Sc2SbBi (P63/mmc)

The starting structure is a guess, made by putting other elements into another crystal's structure, and relaxing or resizing it with learned potentials.

How was it computed?
Structure relaxed by r2SCAN in our DFT code. Relaxed separately: the hybrid HSE06 (our DFT code), PBEsol (our DFT code) and the machine-learned potential SevenNet-l3i5.

Computing times, on virtual CPUs of a shared AMD EPYC server
Method | k-points | One run
r2SCAN (our DFT code) | 10×10×3 | 38 s on 1 CPU
r2SCAN (VASP) | 10×10×3 | not given
PBEsol (our DFT code) | 10×10×3 | 29 s on 1 CPU
rSCAN (VASP) | 10×10×3 | not given
HSE06 (our DFT code) | 8×8×3 | 86 s on 6 CPUs
SevenNet-l3i5 | n/a | 1 s on 1 CPU
One run is the wall time to compute the 8-atom cell from scratch, at fixed geometry with those k-points, plus any analysis of its bands, orbitals and charges, which differs between methods.

HSE06 tends to make a metal's bands too wide and its moments too large, so a GGA is often nearer to measurement. The density of states is a broadened average over interpolated bands, and can be 20% or more from the value at the Fermi level itself. The k-mesh alone can make changes of about 3% in the density of states, so its trend here is hardly resolved.

Where are the atoms?
The crystal is hexagonal (P63/mmc). Its primitive cell in POSCAR format:
Sc2SbBi
1.0
-2.1048 3.6456 0
-2.1048 -3.6456 0
0 0 13.8182
Sc Sb Bi
4 2 2
Direct
0.3333 0.6667 0.6197
0.6667 0.3333 0.3803
0.6667 0.3333 0.1197
0.3333 0.6667 0.8803
0 0 0
0 0 0.5
0.3333 0.6667 0.25
0.6667 0.3333 0.75

What does the calculation predict?
Property | r2SCAN | HSE06 | PBEsol | SevenNet-l3i5
Formation energy (eV/atom) | −1.007 | −1.015 | −0.868 | −0.836
Volume per atom (Å³) | 26.51 | 26.33 | 25.55 | 26.53
Bulk modulus (GPa) | n/a | 68 | 68 | 55
Density of states at E_F (states/eV per atom) | 0.19 | 0.14 | 0.24 | n/a
Shear modulus (GPa) | n/a | 41 | 35 | 20
Debye temperature from elasticity (K) | n/a | 275 | 256 | 196
Highest phonon at Γ (cm⁻¹) | 252 | 260 | 245 | 199

It has no band gap in r2SCAN, and the states at the Fermi level are mainly Sc d. It has none in HSE06 either.

What is known of its stability?
At 0 K, r2SCAN finds no imaginary vibration at the zone centre.